Relaxed structures from a DFT study of Mo(CO)2 adsorbed on Mo(111)

They can include metastable forms and reference structures, such as a clean host or a free molecule. Learned potentials proposed many of the starting structures, and made any amorphous part.

A slab (C2Mo85O2), relaxed in rev-vdW-DF2 with the first 42 atoms held:
89
Lattice="11.7814 0 0 -5.8907 10.203 0 0 0 25" pbc="T T F"
Mo 9.257 0.486 6
Mo 1.683 1.943 6
Mo 5.891 3.401 6
Mo -1.683 4.859 6
Mo 2.525 6.316 6
Mo 6.732 7.774 6
Mo -0.841 9.231 6
Mo 6.732 0.972 6.909
Mo -0.841 2.429 6.909
Mo 3.366 3.887 6.909
Mo 7.574 5.344 6.909
Mo 0 6.802 6.909
Mo 4.208 8.26 6.909
Mo -3.366 9.717 6.909
Mo 0 0 7.818
Mo 4.208 1.458 7.818
Mo 8.415 2.915 7.818
Mo 0.842 4.373 7.818
Mo 5.049 5.83 7.818
Mo -2.525 7.288 7.818
Mo 1.683 8.745 7.818
Mo 9.257 0.486 8.727
Mo 1.683 1.943 8.727
Mo 5.891 3.401 8.727
Mo -1.683 4.859 8.727
Mo 2.525 6.316 8.727
Mo 6.732 7.774 8.727
Mo -0.841 9.231 8.727
Mo 6.732 0.972 9.636
Mo -0.841 2.429 9.636
Mo 3.366 3.887 9.636
Mo 7.574 5.344 9.636
Mo 0 6.802 9.636
Mo 4.208 8.26 9.636
Mo -3.366 9.717 9.636
Mo 0 0 10.545
Mo 4.208 1.458 10.545
Mo 8.415 2.915 10.545
Mo 0.842 4.373 10.545
Mo 5.049 5.83 10.545
Mo -2.525 7.288 10.545
Mo 1.683 8.745 10.545
Mo 6.724 7.782 11.447
Mo 9.257 0.489 11.469
Mo 1.686 1.94 11.474
Mo 5.888 3.402 11.467
Mo -1.685 4.854 11.465
Mo 2.523 6.316 11.468
Mo -0.841 9.235 11.463
Mo 6.729 0.965 12.394
Mo -0.841 2.428 12.396
Mo 3.363 3.878 12.4
Mo 7.574 5.337 12.395
Mo 0.003 6.799 12.392
Mo 4.204 8.253 12.36
Mo -3.368 9.718 12.4
Mo 4.2 1.441 13.302
Mo 8.389 2.929 13.3
Mo 0.831 4.369 13.29
Mo 5.045 5.83 13.303
Mo -2.52 7.282 13.256
Mo 1.687 8.748 13.292
Mo 5.892 10.194 13.3
Mo 9.255 0.508 14.244
Mo 2.512 6.306 14.246
Mo 6.739 7.755 14.182
Mo -0.834 9.207 14.244
Mo 1.669 1.938 14.291
Mo 5.867 3.405 14.283
Mo -1.703 4.866 14.275
Mo 6.73 0.94 15.022
Mo -0.863 2.444 15.017
Mo 3.348 3.873 15.024
Mo 0.042 6.809 15.025
Mo 4.176 8.257 15.019
Mo 7.55 5.342 15.083
Mo -3.361 9.711 15.084
Mo 0.826 4.369 15.739
Mo -0.008 0.033 15.793
Mo 4.214 1.445 15.761
Mo 8.387 2.915 15.757
Mo 5.028 5.797 15.826
Mo 1.69 8.756 15.816
Mo -2.514 7.264 15.865
Mo 6.508 7.843 16.793
C 4.589 8.098 17.213
O 3.358 8.35 17.326
C -3.203 8.176 17.505
O -3.882 8.45 18.491

A slab (C2Mo85O2), relaxed in rev-vdW-DF2 with the first 42 atoms held:
89
Lattice="11.7814 0 0 -5.8907 10.203 0 0 0 25" pbc="T T F"
Mo 9.257 0.486 6
Mo 1.683 1.943 6
Mo 5.891 3.401 6
Mo -1.683 4.859 6
Mo 2.525 6.316 6
Mo 6.732 7.774 6
Mo -0.841 9.231 6
Mo 6.732 0.972 6.909
Mo -0.841 2.429 6.909
Mo 3.366 3.887 6.909
Mo 7.574 5.344 6.909
Mo 0 6.802 6.909
Mo 4.208 8.26 6.909
Mo -3.366 9.717 6.909
Mo 0 0 7.818
Mo 4.208 1.458 7.818
Mo 8.415 2.915 7.818
Mo 0.842 4.373 7.818
Mo 5.049 5.83 7.818
Mo -2.525 7.288 7.818
Mo 1.683 8.745 7.818
Mo 9.257 0.486 8.727
Mo 1.683 1.943 8.727
Mo 5.891 3.401 8.727
Mo -1.683 4.859 8.727
Mo 2.525 6.316 8.727
Mo 6.732 7.774 8.727
Mo -0.841 9.231 8.727
Mo 6.732 0.972 9.636
Mo -0.841 2.429 9.636
Mo 3.366 3.887 9.636
Mo 7.574 5.344 9.636
Mo 0 6.802 9.636
Mo 4.208 8.26 9.636
Mo -3.366 9.717 9.636
Mo 0 0 10.545
Mo 4.208 1.458 10.545
Mo 8.415 2.915 10.545
Mo 0.842 4.373 10.545
Mo 5.049 5.83 10.545
Mo -2.525 7.288 10.545
Mo 1.683 8.745 10.545
Mo -1.685 4.863 11.443
Mo 9.255 0.483 11.469
Mo 1.677 1.948 11.47
Mo 5.892 3.402 11.466
Mo 2.526 6.316 11.467
Mo 6.731 7.777 11.467
Mo -0.839 9.229 11.469
Mo 6.736 0.96 12.4
Mo -0.839 2.422 12.396
Mo 3.366 3.882 12.398
Mo 7.575 5.342 12.358
Mo -0.007 6.795 12.36
Mo 4.202 8.252 12.4
Mo -3.372 9.722 12.387
Mo 11.755 0.008 13.305
Mo 4.202 1.462 13.296
Mo 8.404 2.908 13.31
Mo 0.84 4.376 13.313
Mo 5.072 5.829 13.307
Mo -2.528 7.285 13.302
Mo 1.675 8.725 13.307
Mo 5.882 3.392 14.233
Mo -1.693 4.858 14.171
Mo 2.543 6.293 14.244
Mo 6.738 7.79 14.248
Mo -0.862 9.228 14.244
Mo 9.233 0.482 14.286
Mo 1.668 1.937 14.289
Mo 6.72 0.931 15.036
Mo 3.393 3.896 15.034
Mo 4.192 8.229 15.036
Mo -3.381 9.729 15.02
Mo -0.86 2.432 15.085
Mo 7.555 5.341 15.059
Mo 0.008 6.806 15.06
Mo 4.195 1.456 15.743
Mo 8.409 2.857 15.816
Mo 0.865 4.324 15.811
Mo 5.071 5.819 15.817
Mo -2.571 7.383 15.814
Mo 1.682 8.701 15.81
Mo 5.86 10.199 15.763
Mo -1.741 5 16.73
C 8.1 5.098 17.208
C -0.281 6.274 17.208
O 6.853 5.353 17.276
O 0.546 7.241 17.279

A slab (C2Mo85O2), relaxed in rev-vdW-DF2 with the first 42 atoms held:
89
Lattice="11.7814 0 0 -5.8907 10.203 0 0 0 25" pbc="T T F"
Mo 9.257 0.486 6
Mo 1.683 1.943 6
Mo 5.891 3.401 6
Mo -1.683 4.859 6
Mo 2.525 6.316 6
Mo 6.732 7.774 6
Mo -0.841 9.231 6
Mo 6.732 0.972 6.909
Mo -0.841 2.429 6.909
Mo 3.366 3.887 6.909
Mo 7.574 5.344 6.909
Mo 0 6.802 6.909
Mo 4.208 8.26 6.909
Mo -3.366 9.717 6.909
Mo 0 0 7.818
Mo 4.208 1.458 7.818
Mo 8.415 2.915 7.818
Mo 0.842 4.373 7.818
Mo 5.049 5.83 7.818
Mo -2.525 7.288 7.818
Mo 1.683 8.745 7.818
Mo 9.257 0.486 8.727
Mo 1.683 1.943 8.727
Mo 5.891 3.401 8.727
Mo -1.683 4.859 8.727
Mo 2.525 6.316 8.727
Mo 6.732 7.774 8.727
Mo -0.841 9.231 8.727
Mo 6.732 0.972 9.636
Mo -0.841 2.429 9.636
Mo 3.366 3.887 9.636
Mo 7.574 5.344 9.636
Mo 0 6.802 9.636
Mo 4.208 8.26 9.636
Mo -3.366 9.717 9.636
Mo 0 0 10.545
Mo 4.208 1.458 10.545
Mo 8.415 2.915 10.545
Mo 0.842 4.373 10.545
Mo 5.049 5.83 10.545
Mo -2.525 7.288 10.545
Mo 1.683 8.745 10.545
Mo 9.26 0.486 11.477
Mo 1.681 1.942 11.451
Mo 5.893 3.402 11.465
Mo -1.689 4.854 11.463
Mo 2.529 6.329 11.469
Mo 6.731 7.771 11.464
Mo -0.838 9.225 11.473
Mo -0.852 2.423 12.335
Mo 6.731 0.96 12.383
Mo 3.354 3.893 12.386
Mo 7.577 5.339 12.391
Mo 0.014 6.793 12.411
Mo 4.202 8.267 12.41
Mo -3.353 9.7 12.382
Mo 0.833 4.374 13.245
Mo 11.775 0.008 13.279
Mo 4.187 1.476 13.271
Mo 8.42 2.892 13.301
Mo 5.035 5.84 13.299
Mo -2.507 7.267 13.3
Mo 1.686 8.751 13.323
Mo 1.675 1.928 14.195
Mo 5.894 3.431 14.245
Mo -1.683 4.849 14.232
Mo 9.262 0.447 14.329
Mo 2.48 6.303 14.289
Mo 6.746 7.758 14.263
Mo -0.848 9.19 14.271
Mo 6.55 0.995 15.018
Mo -0.796 2.501 15
Mo 3.317 3.895 15.011
Mo 7.575 5.332 15.029
Mo -3.31 9.699 14.992
Mo 0.034 6.742 15.075
Mo 4.242 8.211 15.063
Mo -2.535 7.259 15.749
Mo 4.153 1.505 15.757
Mo 8.363 2.858 15.792
Mo 5.044 5.817 15.755
Mo -5.777 10.146 15.812
Mo 0.854 4.309 15.931
Mo 1.792 8.722 15.855
C 8.104 0.729 16.374
Mo 10.115 1.033 17.086
C -0.275 2.498 17.183
O 2.451 10.143 17.467
O 0.495 3.335 17.749

A slab (C2Mo85O2), relaxed in rev-vdW-DF2 with the first 42 atoms held:
89
Lattice="11.7814 0 0 -5.8907 10.203 0 0 0 25" pbc="T T F"
Mo 9.257 0.486 6
Mo 1.683 1.943 6
Mo 5.891 3.401 6
Mo -1.683 4.859 6
Mo 2.525 6.316 6
Mo 6.732 7.774 6
Mo -0.841 9.231 6
Mo 6.732 0.972 6.909
Mo -0.841 2.429 6.909
Mo 3.366 3.887 6.909
Mo 7.574 5.344 6.909
Mo 0 6.802 6.909
Mo 4.208 8.26 6.909
Mo -3.366 9.717 6.909
Mo 0 0 7.818
Mo 4.208 1.458 7.818
Mo 8.415 2.915 7.818
Mo 0.842 4.373 7.818
Mo 5.049 5.83 7.818
Mo -2.525 7.288 7.818
Mo 1.683 8.745 7.818
Mo 9.257 0.486 8.727
Mo 1.683 1.943 8.727
Mo 5.891 3.401 8.727
Mo -1.683 4.859 8.727
Mo 2.525 6.316 8.727
Mo 6.732 7.774 8.727
Mo -0.841 9.231 8.727
Mo 6.732 0.972 9.636
Mo -0.841 2.429 9.636
Mo 3.366 3.887 9.636
Mo 7.574 5.344 9.636
Mo 0 6.802 9.636
Mo 4.208 8.26 9.636
Mo -3.366 9.717 9.636
Mo 0 0 10.545
Mo 4.208 1.458 10.545
Mo 8.415 2.915 10.545
Mo 0.842 4.373 10.545
Mo 5.049 5.83 10.545
Mo -2.525 7.288 10.545
Mo 1.683 8.745 10.545
Mo 5.888 3.408 11.449
Mo 9.252 0.49 11.468
Mo 1.686 1.943 11.475
Mo -1.677 4.86 11.469
Mo 2.524 6.317 11.469
Mo 6.734 7.771 11.467
Mo -0.841 9.233 11.467
Mo 6.732 0.969 12.394
Mo -0.839 2.421 12.395
Mo 3.368 3.884 12.351
Mo 7.563 5.337 12.356
Mo -0.003 6.794 12.389
Mo 4.198 8.264 12.386
Mo -3.36 9.708 12.392
Mo 0.007 0 13.297
Mo 4.197 1.464 13.321
Mo 8.41 2.924 13.3
Mo 0.879 4.37 13.318
Mo 5.037 5.82 13.303
Mo -2.536 7.274 13.3
Mo 1.663 8.754 13.303
Mo 1.692 1.926 14.232
Mo 5.881 3.392 14.198
Mo -1.67 4.826 14.224
Mo 6.702 7.771 14.231
Mo -0.863 9.233 14.246
Mo 9.267 0.478 14.279
Mo 2.533 6.344 14.262
Mo -0.819 2.422 15.022
Mo 7.587 5.366 15.042
Mo -0.031 6.785 15.017
Mo 4.191 8.279 15.025
Mo -3.354 9.676 15.043
Mo 6.731 0.956 15.08
Mo 3.352 3.879 15.159
Mo 5.879 10.195 15.748
Mo 8.425 2.869 15.822
Mo 0.807 4.398 15.783
Mo 5.005 5.92 15.815
Mo -2.513 7.236 15.817
Mo 1.645 8.751 15.766
Mo 4.255 1.223 15.928
Mo 5.934 3.594 16.742
C 3.726 3.16 16.936
C 7.537 4.687 17.143
O 8.252 5.762 17.213
O 4.278 2.461 17.869

A slab (C2Mo85O2), relaxed in rev-vdW-DF2 with the first 42 atoms held:
89
Lattice="11.7814 0 0 -5.8907 10.203 0 0 0 25" pbc="T T F"
Mo 9.257 0.486 6
Mo 1.683 1.943 6
Mo 5.891 3.401 6
Mo -1.683 4.859 6
Mo 2.525 6.316 6
Mo 6.732 7.774 6
Mo -0.841 9.231 6
Mo 6.732 0.972 6.909
Mo -0.841 2.429 6.909
Mo 3.366 3.887 6.909
Mo 7.574 5.344 6.909
Mo 0 6.802 6.909
Mo 4.208 8.26 6.909
Mo -3.366 9.717 6.909
Mo 0 0 7.818
Mo 4.208 1.458 7.818
Mo 8.415 2.915 7.818
Mo 0.842 4.373 7.818
Mo 5.049 5.83 7.818
Mo -2.525 7.288 7.818
Mo 1.683 8.745 7.818
Mo 9.257 0.486 8.727
Mo 1.683 1.943 8.727
Mo 5.891 3.401 8.727
Mo -1.683 4.859 8.727
Mo 2.525 6.316 8.727
Mo 6.732 7.774 8.727
Mo -0.841 9.231 8.727
Mo 6.732 0.972 9.636
Mo -0.841 2.429 9.636
Mo 3.366 3.887 9.636
Mo 7.574 5.344 9.636
Mo 0 6.802 9.636
Mo 4.208 8.26 9.636
Mo -3.366 9.717 9.636
Mo 0 0 10.545
Mo 4.208 1.458 10.545
Mo 8.415 2.915 10.545
Mo 0.842 4.373 10.545
Mo 5.049 5.83 10.545
Mo -2.525 7.288 10.545
Mo 1.683 8.745 10.545
Mo 9.261 0.488 11.463
Mo 1.68 1.945 11.465
Mo 5.892 3.41 11.472
Mo -1.676 4.854 11.465
Mo 2.522 6.318 11.475
Mo 6.719 7.77 11.463
Mo -0.839 9.23 11.453
Mo 0.004 6.792 12.334
Mo 6.734 0.986 12.379
Mo -0.844 2.431 12.393
Mo 3.372 3.889 12.387
Mo 7.57 5.355 12.412
Mo 4.199 8.246 12.409
Mo -3.37 9.699 12.382
Mo -2.53 7.28 13.247
Mo 4.191 1.431 13.27
Mo 8.415 2.942 13.296
Mo 0.854 4.385 13.298
Mo 5.034 5.833 13.327
Mo 1.675 8.736 13.282
Mo 5.886 10.186 13.297
Mo 1.644 1.934 14.25
Mo -1.692 4.862 14.239
Mo -0.834 9.232 14.193
Mo 9.256 0.506 14.252
Mo 5.918 3.418 14.27
Mo 2.54 6.341 14.328
Mo 6.756 7.745 14.281
Mo 6.711 1.031 14.986
Mo -0.845 2.437 15.028
Mo 3.424 3.716 15.022
Mo -0.1 6.805 14.997
Mo -3.361 9.669 15.011
Mo 7.593 5.407 15.076
Mo 4.228 8.316 15.062
Mo 8.423 2.924 15.748
Mo 0.007 0.005 15.758
Mo 4.185 1.388 15.755
Mo 0.896 4.358 15.792
Mo 1.665 8.877 15.815
Mo 4.994 5.941 15.857
Mo -2.495 7.341 15.934
C 2.87 5.201 16.368
Mo 1.603 6.796 17.079
C -0.358 7.282 17.175
O 3.428 5.796 17.465
O -1.466 7.532 17.744
